Relaxed structures from a DFT study of interstitial H in amorphous Ga-Zn oxide (Ga:Zn = 1:1)

They can include metastable forms and reference structures, such as a clean host or a free molecule. Learned potentials proposed many of the starting structures, and made any amorphous part.

A periodic cell (Ga36HO90Zn36, charge +1), relaxed in r2SCAN:
163
Lattice="12.613 0 0 0 12.613 0 0 0 12.613" pbc="T T T"
O 10.016 0.838 0.025
O 12.565 10.398 0.051
O 4.45 8.707 0.16
O 8.31 11.038 0.34
Zn 5.771 7.221 0.378
O 12.606 7.36 0.594
O 6.413 1.109 0.744
H 1.528 10.158 0.713
Zn 6.697 3.054 0.823
O 2.493 10.283 0.892
O 7.01 8.61 0.977
O 0.798 3.082 1.13
Zn 9.058 5.099 1.128
O 3.863 0.091 1.161
Zn 3.821 2.11 1.23
O 11.078 5.029 1.339
Zn 8.961 8.372 1.387
Zn 0.241 1.26 1.491
Zn 9.287 1.793 1.562
O 8.344 3.425 1.64
Ga 4.397 5.212 1.742
Ga 3.514 8.915 1.737
Ga 12.089 10.943 1.762
Ga 5.558 0.009 1.989
O 5.172 3.521 1.965
O 5.704 6.426 2.233
Ga 8.646 11.371 2.206
O 0.713 12.223 2.184
O 11.167 1.932 2.344
Ga 0.443 7.762 2.315
O 2.74 5.168 2.387
O 8.764 6.63 2.386
O 6.669 11.27 2.423
O 10.542 11.639 2.353
Zn 2.547 11.838 2.364
Ga 1.863 3.632 2.551
Ga 11.51 3.709 2.568
O 2.246 7.942 2.629
O 12.375 9.435 2.825
O 8.608 0.511 2.926
O 2.794 2.087 2.872
Zn 6.551 9.387 2.859
O 8.739 9.602 2.914
O 4.643 9.271 3.117
Ga 7.135 6.656 3.359
Zn 10.422 6.252 3.493
Zn 10.562 0.533 3.629
O 5.282 0.861 3.634
O 12.337 6.621 3.568
O 0.417 3.865 3.672
Zn 5.935 3.648 3.751
O 10.32 4.286 3.912
O 2.941 11.186 4.116
Zn 7.191 0.779 4.187
Ga 3.807 1.756 4.411
O 7.046 8.196 4.417
O 6.964 5.235 4.499
Zn 2.434 7.67 4.524
Zn 8.572 3.983 4.623
Ga 12.292 9.943 4.634
Ga 0.555 5.411 4.71
Ga 8.942 8.931 4.66
Ga 4.227 10.078 4.726
O 7.277 2.615 4.808
O 9.682 7.246 4.969
O 0.001 11.714 5.047
O 4.505 3.373 5.095
O 10.536 9.94 5.094
O 2.191 5.938 5.238
O 10.387 1.508 5.377
O 0.832 8.775 5.455
Zn 1.864 12.039 5.467
O 2.592 1.142 5.554
Zn 10.99 3.373 5.694
O 3.529 8.695 5.84
O 5.621 10.546 5.793
O 7.706 12.486 5.862
Zn 3.378 4.696 6.064
O 12.24 4.76 6.146
Zn 11.909 0.319 6.309
Zn 6.435 5.721 6.318
O 8.37 9.636 6.342
Zn 6.069 2.652 6.379
O 9.378 4.56 6.443
Zn 6.631 8.861 6.417
Ga 9.087 0.835 6.58
Ga 9.411 6.422 6.561
Ga 6.121 12.04 6.728
Ga 1.942 9.277 6.796
Ga 9.953 10.39 6.779
O 5.244 1.048 6.908
O 7.73 6.922 7.12
O 0.158 1.671 7.22
Zn 2.102 1.856 7.244
O 4.615 5.872 7.245
O 2.062 11.019 7.242
O 10.261 12.156 7.297
O 2.519 3.714 7.465
O 6.58 4.134 7.463
Zn 4.144 7.725 7.63
O 10.87 6.755 7.715
O 8.466 1.923 7.858
Ga 12.046 5.325 7.851
Zn 8.447 3.852 7.977
O 5.802 8.595 8.224
O 10.916 9.772 8.176
O 2.335 8.273 8.275
O 5.784 11.842 8.575
O 2.918 0.687 8.668
Ga 4.736 0.931 8.741
O 11.246 3.935 8.731
Ga 5.177 4.708 8.669
O 0.92 5.799 8.85
Ga 10.812 8.14 8.935
Ga 2.04 11.735 8.948
Zn 12.282 2.169 8.95
Zn 7.241 7.375 8.985
O 4.853 2.881 9.105
Ga 2.044 4.28 9.095
Zn 11.11 11.645 9.126
Zn 6.08 10.187 9.366
Ga 1.255 7.499 9.549
O 0.337 11.884 9.56
Zn 8.911 1.664 9.673
O 6.383 5.73 9.721
O 9.125 7.803 9.684
O 10.808 1.171 9.864
O 1.188 2.938 10.01
O 8.783 3.825 10.048
O 3.534 4.899 10.046
O 12.266 8.229 10.086
Ga 10.619 4.232 10.421
O 10.059 11.02 10.627
O 2.651 11.008 10.689
O 7.898 0.463 10.765
O 4.772 0.952 10.77
O 7.064 9.359 10.757
Zn 9.006 9.46 10.798
Ga 4.477 2.901 10.911
Ga 7.291 4.672 10.915
O 2.404 7.556 10.984
O 11.007 5.861 11.165
Zn 9.37 6.86 11.428
Zn 0.628 11.713 11.438
Zn 3.12 9.286 11.496
Ga 6.326 0.438 11.643
Ga 11.359 1.496 11.599
O 6.165 3.39 11.59
Ga 2.927 5.873 11.571
O 11.557 3.302 11.693
Ga 9.169 12.118 11.743
Ga 1.234 3.078 11.884
O 1.275 5.048 11.943
Zn 3.747 12.079 11.884
Zn 11.841 8.722 11.99
O 5.596 11.361 11.966
O 0.451 0.978 12.083
O 3.156 2.842 12.181
O 7.991 5.775 12.203
O 9.909 8.487 12.356
Ga 6.708 10.025 12.472
Ga 12.221 5.64 12.59
O 4.42 5.811 12.597

A periodic cell (Ga36HO90Zn36, charge +1), relaxed in HSE06:
163
Lattice="12.613 0 0 0 12.613 0 0 0 12.613" pbc="T T T"
O 10.043 0.834 0.022
O 12.559 10.39 0.069
O 4.386 8.69 0.184
O 8.332 11.054 0.349
Zn 5.724 7.257 0.392
O 12.598 7.351 0.604
H 1.51 10.171 0.733
O 6.399 1.118 0.75
Zn 6.702 3.057 0.829
O 2.47 10.289 0.919
O 6.99 8.633 0.969
O 0.822 3.075 1.11
Zn 9.066 5.09 1.123
O 3.862 0.093 1.173
Zn 3.827 2.11 1.235
O 11.089 5.019 1.331
Zn 8.938 8.366 1.38
Zn 0.237 1.263 1.478
Zn 9.299 1.785 1.554
O 8.358 3.416 1.627
Ga 4.397 5.215 1.719
Ga 3.483 8.923 1.763
Ga 12.09 10.943 1.776
Ga 5.557 0.008 1.989
O 5.176 3.535 1.959
O 5.697 6.429 2.226
Ga 8.655 11.373 2.216
O 0.703 12.231 2.187
O 11.174 1.941 2.346
Ga 0.432 7.763 2.321
O 2.746 5.167 2.362
O 8.754 6.626 2.38
O 6.68 11.286 2.433
O 10.546 11.637 2.366
Zn 2.535 11.844 2.375
Ga 1.86 3.645 2.535
Ga 11.499 3.714 2.57
O 2.227 7.943 2.65
O 12.379 9.437 2.837
O 8.616 0.512 2.927
O 2.794 2.111 2.872
Zn 6.539 9.404 2.854
O 8.745 9.603 2.908
O 4.631 9.285 3.122
Ga 7.126 6.662 3.349
Zn 10.41 6.252 3.494
Zn 10.563 0.545 3.626
O 5.278 0.87 3.625
O 0.413 3.878 3.648
O 12.324 6.625 3.572
Zn 5.915 3.659 3.754
O 10.305 4.285 3.905
O 2.942 11.188 4.125
Zn 7.192 0.789 4.181
Ga 3.801 1.761 4.402
O 7.043 8.202 4.396
O 6.948 5.247 4.491
Zn 2.414 7.671 4.547
Zn 8.548 3.998 4.617
Ga 8.941 8.928 4.648
Ga 12.298 9.94 4.643
Ga 0.543 5.408 4.701
Ga 4.221 10.081 4.733
O 7.262 2.624 4.8
O 9.665 7.243 4.965
O 4.493 3.373 5.092
O 10.545 9.915 5.098
O 0.008 11.702 5.068
O 2.18 5.923 5.219
O 10.389 1.504 5.39
O 0.832 8.78 5.478
Zn 1.871 12.036 5.482
O 2.607 1.137 5.554
Zn 10.959 3.388 5.683
O 3.527 8.7 5.846
O 5.608 10.558 5.801
O 7.694 12.502 5.865
Zn 3.366 4.698 6.073
O 12.232 4.755 6.136
Zn 11.9 0.317 6.314
Zn 6.432 5.709 6.324
O 8.369 9.646 6.317
Zn 6.046 2.658 6.366
O 9.363 4.561 6.438
Zn 6.632 8.88 6.405
Ga 9.087 0.822 6.584
Ga 9.406 6.419 6.553
Ga 6.116 12.05 6.731
Ga 1.948 9.282 6.809
Ga 9.953 10.378 6.769
O 5.247 1.052 6.927
O 7.73 6.917 7.107
Zn 2.122 1.847 7.248
O 4.615 5.869 7.248
O 0.191 1.613 7.257
O 2.077 11.014 7.261
O 10.255 12.139 7.289
O 2.511 3.712 7.468
O 6.562 4.125 7.47
Zn 4.139 7.719 7.636
O 10.863 6.746 7.704
Ga 12.045 5.323 7.837
O 8.484 1.912 7.862
Zn 8.429 3.834 7.967
O 5.808 8.588 8.215
O 10.894 9.757 8.171
O 2.33 8.265 8.275
O 5.796 11.845 8.574
O 2.93 0.675 8.687
O 11.258 3.939 8.726
Ga 5.164 4.712 8.681
Ga 4.741 0.926 8.75
O 0.913 5.799 8.833
Ga 10.811 8.127 8.924
Zn 12.289 2.179 8.95
Zn 7.243 7.357 8.967
Ga 2.04 11.734 8.963
O 4.837 2.887 9.122
Ga 2.046 4.29 9.091
Zn 11.115 11.626 9.122
Zn 6.086 10.178 9.342
Ga 1.245 7.492 9.54
O 0.341 11.832 9.572
Zn 8.924 1.662 9.677
O 6.395 5.717 9.717
O 9.126 7.799 9.673
O 10.819 1.171 9.866
O 1.197 2.953 10.015
O 8.797 3.822 10.035
O 3.526 4.95 10.011
O 12.257 8.22 10.076
Ga 10.628 4.229 10.412
O 10.056 11.021 10.623
O 2.66 11.013 10.706
O 7.915 0.469 10.788
O 4.804 0.943 10.772
O 7.077 9.4 10.756
Zn 9.017 9.453 10.787
Ga 4.513 2.872 10.926
Ga 7.311 4.665 10.906
O 2.38 7.556 10.979
O 11.026 5.851 11.158
Zn 9.396 6.856 11.41
Zn 3.084 9.28 11.511
Zn 0.628 11.704 11.451
Ga 11.375 1.502 11.591
O 6.189 3.389 11.588
Ga 2.932 5.882 11.554
Ga 6.346 0.434 11.66
O 11.559 3.302 11.681
Ga 9.193 12.121 11.745
Ga 1.262 3.089 11.879
O 1.288 5.052 11.944
Zn 3.765 12.078 11.894
Zn 11.839 8.715 11.997
O 5.61 11.372 12.015
O 0.454 0.969 12.077
O 3.181 2.841 12.171
O 8.038 5.75 12.18
O 9.902 8.483 12.352
Ga 6.752 10.054 12.468
Ga 12.23 5.633 12.586
O 4.42 5.809 12.579

A periodic cell (Ga36O90Zn36), relaxed in r2SCAN:
162
Lattice="12.613 0 0 0 12.613 0 0 0 12.613" pbc="T T T"
O 10.061 0.764 0.031
O 4.647 8.728 0.096
Zn 5.929 7.106 0.35
O 8.238 11.009 0.347
O 0.006 7.402 0.573
O 6.364 1.108 0.76
Zn 6.69 3.037 0.825
O 2.677 10.319 0.799
O 7.061 8.582 1.034
O 0.808 3.119 1.148
Zn 9.056 5.143 1.128
Zn 3.805 2.119 1.237
O 3.858 0.128 1.27
O 11.089 5.062 1.349
Zn 8.999 8.421 1.403
Zn 0.293 1.286 1.505
Zn 9.331 1.8 1.515
O 8.387 3.429 1.515
Ga 4.408 5.227 1.748
Ga 3.632 8.999 1.684
Ga 12.09 10.97 1.682
O 5.182 3.535 1.981
Ga 5.556 0.038 2.06
O 5.767 6.385 2.228
Ga 8.645 11.393 2.183
O 0.716 12.229 2.16
O 11.192 1.95 2.336
Ga 0.52 7.827 2.274
Zn 2.506 11.67 2.322
O 2.753 5.222 2.401
O 8.8 6.648 2.398
O 10.55 11.63 2.389
O 6.679 11.317 2.532
Ga 1.868 3.691 2.563
Ga 11.523 3.728 2.567
O 2.329 8.003 2.563
O 12.413 9.48 2.776
O 8.617 0.553 2.891
O 2.802 2.162 2.898
Zn 6.614 9.408 2.885
O 8.759 9.627 2.938
O 4.711 9.233 3.138
Ga 7.17 6.666 3.374
Zn 10.473 6.273 3.482
O 12.387 6.678 3.529
Zn 10.564 0.547 3.612
O 5.307 0.918 3.689
O 0.421 3.915 3.687
Zn 5.951 3.662 3.767
O 10.337 4.304 3.918
O 2.977 11.171 4.115
Zn 7.231 0.795 4.197
Ga 3.809 1.794 4.422
O 7.091 8.197 4.442
O 6.993 5.246 4.519
Zn 2.493 7.699 4.457
Ga 12.329 9.982 4.583
Zn 8.607 3.995 4.671
Ga 0.567 5.477 4.709
Ga 8.989 8.937 4.672
Ga 4.273 10.074 4.724
O 7.299 2.635 4.827
O 9.72 7.247 4.976
O 0.047 11.738 5.049
O 4.52 3.403 5.121
O 10.587 9.938 5.097
O 2.213 5.989 5.225
O 10.392 1.525 5.363
O 0.875 8.806 5.395
Zn 1.918 12.033 5.475
O 2.609 1.152 5.567
Zn 11.059 3.371 5.708
O 3.554 8.699 5.835
O 5.655 10.558 5.8
O 7.729 12.504 5.879
Zn 3.378 4.728 6.066
O 12.236 4.832 6.142
Zn 11.937 0.341 6.294
Zn 6.453 5.722 6.34
Zn 6.08 2.673 6.397
Zn 6.673 8.869 6.421
O 8.421 9.642 6.354
O 9.403 4.567 6.471
Ga 9.118 0.848 6.592
Ga 9.423 6.432 6.569
Ga 6.142 12.053 6.745
Ga 1.952 9.277 6.774
Ga 10.008 10.402 6.779
O 5.278 1.065 6.946
O 7.745 6.932 7.135
O 0.111 1.776 7.164
Zn 2.079 1.889 7.237
O 4.627 5.881 7.238
O 2.063 11.012 7.254
O 10.303 12.17 7.287
O 2.465 3.755 7.44
O 6.59 4.144 7.501
Zn 4.145 7.731 7.616
O 10.859 6.779 7.739
O 8.501 1.932 7.88
Ga 12.031 5.347 7.865
Zn 8.463 3.861 8.004
O 5.803 8.598 8.199
O 10.973 9.781 8.173
O 2.326 8.26 8.253
O 2.906 0.7 8.628
O 5.783 11.827 8.58
O 11.237 3.953 8.745
Ga 5.157 4.739 8.691
Ga 4.725 0.932 8.762
Zn 12.279 2.171 8.945
O 0.897 5.82 8.867
Zn 7.232 7.399 9.002
Ga 10.798 8.167 8.958
Ga 2.036 11.75 8.961
O 4.784 2.929 9.103
Ga 2.037 4.309 9.089
Zn 11.111 11.638 9.162
Zn 6.045 10.173 9.371
Ga 1.256 7.518 9.553
O 0.328 11.98 9.552
Zn 8.892 1.641 9.701
O 6.37 5.758 9.733
O 9.114 7.823 9.701
O 10.802 1.19 9.866
O 1.183 2.962 10
O 3.507 4.999 10.001
O 8.772 3.857 10.079
O 12.262 8.233 10.097
Ga 10.617 4.219 10.444
O 9.864 11.047 10.505
O 4.79 0.969 10.729
O 2.592 11.009 10.691
O 7.863 0.525 10.845
O 6.977 9.275 10.761
Ga 4.49 2.856 10.922
Ga 7.272 4.697 10.928
Zn 8.918 9.457 10.866
O 2.38 7.567 11.011
O 10.976 5.853 11.195
Zn 9.352 6.865 11.436
Zn 0.7 11.727 11.447
Ga 11.378 1.465 11.599
O 6.146 3.425 11.604
Ga 2.926 5.879 11.574
Zn 2.997 9.27 11.632
Ga 6.261 0.404 11.669
O 11.543 3.28 11.711
Ga 9.111 12.093 11.766
Ga 1.228 3.071 11.883
O 1.267 5.055 11.944
Zn 11.84 8.77 11.987
O 5.545 11.339 11.974
O 0.498 1.032 12.079
O 3.161 2.881 12.186
O 7.894 5.859 12.227
Zn 3.647 11.778 12.176
O 9.905 8.485 12.354
Ga 6.479 9.865 12.47
O 12.278 10.551 12.529
Ga 12.228 5.676 12.597
O 4.412 5.835 12.61

A periodic cell (Ga36HO90Zn36, net moment 1 μB), relaxed in r2SCAN:
163
Lattice="12.613 0 0 0 12.613 0 0 0 12.613" pbc="T T T"
O 11.974 10.613 0.011
O 4.598 8.724 0.053
O 10.421 0.639 0.155
O 2.583 10.433 0.206
Zn 6.082 6.996 0.393
O 0.003 7.452 0.52
O 8.643 10.933 0.633
O 6.418 1.198 0.811
Zn 6.749 3.113 0.859
O 7.067 8.642 1.043
O 0.83 3.158 1.102
Zn 9.051 5.252 1.113
O 3.862 0.121 1.221
Zn 3.924 2.122 1.295
O 8.518 3.469 1.324
O 11.103 5.126 1.299
Zn 9.02 8.7 1.349
Zn 0.186 1.35 1.438
Zn 9.455 1.839 1.39
Ga 3.456 9.263 1.486
Ga 4.358 5.291 1.734
Ga 11.983 11.015 1.795
O 0.783 12.214 1.802
H 10.554 8.362 1.941
Ga 5.598 12.55 1.942
O 5.185 3.606 1.956
Ga 0.46 7.887 2.239
O 5.695 6.454 2.263
O 11.235 2.056 2.391
O 8.699 6.682 2.4
O 2.293 8.166 2.444
Ga 8.754 11.5 2.402
O 2.74 5.2 2.459
Zn 2.519 12.229 2.547
Ga 1.845 3.662 2.559
Ga 11.48 3.852 2.573
O 12.421 9.537 2.831
O 6.823 11.491 2.773
O 10.637 11.681 2.795
O 8.716 0.739 2.876
O 2.737 2.072 2.88
Zn 6.584 9.546 2.872
O 4.614 9.704 2.861
O 8.728 9.673 3.063
Zn 10.395 6.438 3.448
Ga 7.111 6.752 3.406
O 12.342 6.736 3.508
O 5.232 0.939 3.572
Zn 10.578 0.757 3.728
O 0.398 3.979 3.666
Zn 5.886 3.744 3.757
O 10.26 4.426 3.894
Zn 7.166 0.849 4.043
O 2.819 11.309 4.167
Ga 3.801 1.784 4.43
Zn 2.435 7.761 4.36
O 6.946 8.3 4.436
O 6.913 5.311 4.535
Zn 8.517 4.089 4.641
Ga 12.261 10.039 4.641
Ga 4.189 10.215 4.613
Ga 0.526 5.534 4.695
O 7.247 2.682 4.78
Ga 8.928 8.964 4.775
O 9.566 7.227 5.015
O 4.453 3.434 5.076
O 12.593 11.795 5.098
O 2.17 6.064 5.206
O 10.565 9.862 5.262
O 0.849 8.841 5.362
O 10.425 1.649 5.484
O 2.593 1.208 5.595
Zn 1.818 12.118 5.635
Zn 10.889 3.54 5.668
O 3.54 8.762 5.688
O 5.564 10.643 5.738
O 7.697 12.593 5.744
Zn 3.281 4.73 6.041
O 12.199 4.858 6.13
Zn 6.005 2.716 6.335
Zn 6.388 5.702 6.38
Zn 6.542 8.963 6.394
Zn 11.824 0.295 6.452
Ga 9.031 0.924 6.533
O 9.28 4.54 6.514
O 8.345 9.674 6.451
Ga 9.305 6.41 6.624
Ga 1.961 9.297 6.708
Ga 6.158 12.111 6.659
O 5.238 1.096 6.89
Ga 9.942 10.441 6.903
O 7.636 6.957 7.141
O 4.557 5.83 7.212
O 2.069 11.001 7.299
O 10.125 12.219 7.321
Zn 2.253 1.784 7.387
O 2.454 3.705 7.442
O 0.372 1.305 7.457
O 6.531 4.104 7.533
Zn 4.064 7.667 7.551
O 10.774 6.751 7.764
Ga 11.965 5.329 7.867
O 8.565 1.794 8.05
Zn 8.389 3.72 8.111
O 5.643 8.637 8.137
O 2.269 8.227 8.167
O 11.038 9.815 8.225
O 6.004 11.916 8.521
O 11.25 3.871 8.727
Ga 5.081 4.709 8.714
O 3.063 0.594 8.771
Ga 4.883 0.891 8.771
O 0.842 5.813 8.833
Zn 12.336 2.186 8.952
Zn 7.085 7.466 8.968
Ga 10.743 8.167 8.957
Ga 2.005 4.324 9.067
Ga 2.356 11.546 9.063
O 4.81 2.847 9.176
Zn 5.535 10.225 9.316
Zn 9.233 0.602 9.399
Ga 1.197 7.521 9.498
O 9.017 7.878 9.634
Zn 11.649 11.249 9.567
O 6.229 5.831 9.729
O 11.162 0.766 9.815
O 3.487 5.037 9.915
O 1.214 2.982 10.024
O 8.732 4.258 9.987
O 12.207 8.217 10.097
O 0.883 11.279 10.125
O 3.722 10.705 10.166
Ga 10.537 4.211 10.412
O 9.896 11.027 10.44
O 6.8 9.415 10.665
Zn 8.737 9.527 10.721
O 5.017 0.819 10.828
Ga 7.209 4.81 10.898
O 2.366 7.539 10.915
O 8.18 0.376 11.033
Ga 4.634 2.707 10.991
O 10.965 5.844 11.173
Zn 9.318 6.859 11.35
Zn 3.178 9.201 11.289
Ga 11.533 1.379 11.508
Ga 2.953 5.882 11.513
O 11.367 3.172 11.628
O 6.213 3.455 11.617
Ga 6.556 0.367 11.781
Ga 1.38 3.026 11.891
O 1.302 5.051 11.921
O 0.668 1.081 12.049
Zn 11.74 8.81 11.988
Zn 3.912 11.818 11.989
Ga 9.456 11.912 11.987
Zn 0.983 11.614 12.098
O 3.274 2.834 12.199
O 7.778 5.987 12.23
O 9.777 8.523 12.197
Ga 6.242 9.677 12.394
Ga 12.255 5.705 12.542
O 5.788 11.425 12.541
O 4.41 5.868 12.593

A periodic cell (Ga36HO90Zn36, net moment 1 μB), relaxed in HSE06:
163
Lattice="12.613 0 0 0 12.613 0 0 0 12.613" pbc="T T T"
O 4.569 8.733 0.049
O 11.982 10.599 0.032
O 10.417 0.643 0.147
O 2.574 10.444 0.215
Zn 6.104 6.975 0.394
O 12.611 7.438 0.53
O 8.652 10.934 0.639
O 6.389 1.199 0.805
Zn 6.747 3.11 0.851
O 7.031 8.645 1.033
O 0.846 3.152 1.093
Zn 9.06 5.248 1.121
O 3.868 0.112 1.235
Zn 3.932 2.118 1.296
O 8.514 3.469 1.315
O 11.114 5.113 1.299
Zn 8.987 8.727 1.326
Zn 0.19 1.353 1.438
Zn 9.458 1.844 1.389
Ga 3.45 9.262 1.487
Ga 4.368 5.29 1.72
Ga 11.98 11.018 1.807
O 0.768 12.219 1.835
O 5.192 3.613 1.954
Ga 5.597 12.561 1.958
H 10.594 8.525 2.075
Ga 0.46 7.878 2.24
O 5.718 6.431 2.259
O 11.236 2.062 2.387
O 2.748 5.207 2.431
O 8.719 6.698 2.396
O 2.279 8.18 2.447
Ga 8.752 11.499 2.404
Ga 1.849 3.677 2.544
Zn 2.514 12.203 2.537
Ga 11.482 3.852 2.578
O 12.389 9.519 2.832
O 6.819 11.489 2.763
O 10.632 11.685 2.797
O 8.708 0.735 2.867
O 2.747 2.101 2.877
Zn 6.579 9.546 2.861
O 4.605 9.691 2.863
O 8.738 9.678 3.064
Ga 7.129 6.754 3.4
Zn 10.394 6.421 3.474
O 12.342 6.733 3.511
O 5.233 0.946 3.577
Zn 10.564 0.769 3.715
O 0.405 3.986 3.652
Zn 5.879 3.761 3.762
O 10.261 4.413 3.898
Zn 7.171 0.86 4.052
O 2.83 11.3 4.162
Ga 3.797 1.794 4.421
Zn 2.436 7.758 4.366
O 6.952 8.3 4.421
O 6.92 5.323 4.534
Ga 12.264 10.024 4.648
Ga 4.192 10.209 4.612
Zn 8.511 4.097 4.659
Ga 0.528 5.53 4.691
O 7.238 2.693 4.772
Ga 8.926 8.96 4.767
O 9.557 7.224 5.021
O 4.449 3.436 5.075
O 12.605 11.769 5.111
O 2.175 6.049 5.184
O 10.575 9.831 5.265
O 0.858 8.838 5.365
O 10.416 1.644 5.481
O 2.603 1.197 5.585
Zn 1.833 12.104 5.629
Zn 10.891 3.538 5.673
O 3.542 8.763 5.688
O 5.557 10.656 5.736
O 7.685 12.611 5.76
Zn 3.281 4.732 6.054
O 12.205 4.86 6.127
Zn 5.996 2.716 6.327
Zn 11.831 0.299 6.434
Zn 6.398 5.699 6.388
Zn 6.546 8.987 6.388
O 8.35 9.68 6.432
Ga 9.043 0.905 6.542
O 9.286 4.543 6.517
Ga 9.311 6.41 6.629
Ga 1.968 9.292 6.709
Ga 6.146 12.12 6.662
O 5.237 1.101 6.902
Ga 9.949 10.428 6.892
O 7.647 6.95 7.144
O 4.564 5.826 7.22
O 2.075 10.99 7.303
O 10.142 12.201 7.292
O 0.357 1.333 7.438
Zn 2.242 1.787 7.369
O 2.454 3.707 7.452
O 6.531 4.097 7.533
Zn 4.066 7.664 7.559
O 10.781 6.75 7.761
Ga 11.972 5.331 7.861
O 8.583 1.788 8.048
Zn 8.387 3.712 8.11
O 5.648 8.637 8.127
O 2.263 8.213 8.157
O 11.02 9.808 8.23
O 5.986 11.917 8.517
O 11.258 3.883 8.728
Ga 5.087 4.706 8.716
O 3.055 0.591 8.764
Ga 4.87 0.891 8.771
O 0.846 5.807 8.829
Zn 12.334 2.188 8.952
Zn 7.087 7.465 8.963
Ga 10.744 8.161 8.957
Ga 2.009 4.322 9.075
Ga 2.352 11.547 9.061
O 4.808 2.851 9.179
Zn 5.531 10.224 9.315
Zn 9.219 0.639 9.434
Ga 1.195 7.511 9.492
O 9.024 7.876 9.633
Zn 11.629 11.256 9.556
O 6.239 5.82 9.726
O 11.153 0.776 9.821
O 3.486 5.04 9.917
O 1.213 2.985 10.031
O 8.739 4.249 9.987
O 12.21 8.209 10.089
O 0.871 11.288 10.109
O 3.707 10.701 10.164
Ga 10.543 4.213 10.408
O 9.888 11.031 10.454
O 6.797 9.413 10.665
Zn 8.742 9.517 10.734
O 5.021 0.824 10.819
Ga 7.221 4.805 10.893
O 2.361 7.536 10.906
Ga 4.644 2.705 10.989
O 8.17 0.381 11.055
O 10.97 5.834 11.181
Zn 9.331 6.862 11.345
Zn 3.154 9.206 11.296
Ga 11.533 1.381 11.51
Ga 2.954 5.886 11.51
O 11.361 3.168 11.617
O 6.217 3.46 11.609
Ga 6.542 0.363 11.784
Ga 1.394 3.023 11.891
O 1.309 5.05 11.925
Zn 11.739 8.798 11.995
Zn 3.914 11.806 12.002
Ga 9.451 11.916 11.993
O 0.661 1.073 12.052
Zn 0.958 11.606 12.083
O 3.284 2.822 12.193
O 7.793 5.978 12.222
O 9.787 8.514 12.207
Ga 6.21 9.667 12.38
Ga 12.261 5.696 12.544
O 5.787 11.419 12.526
O 4.411 5.878 12.588
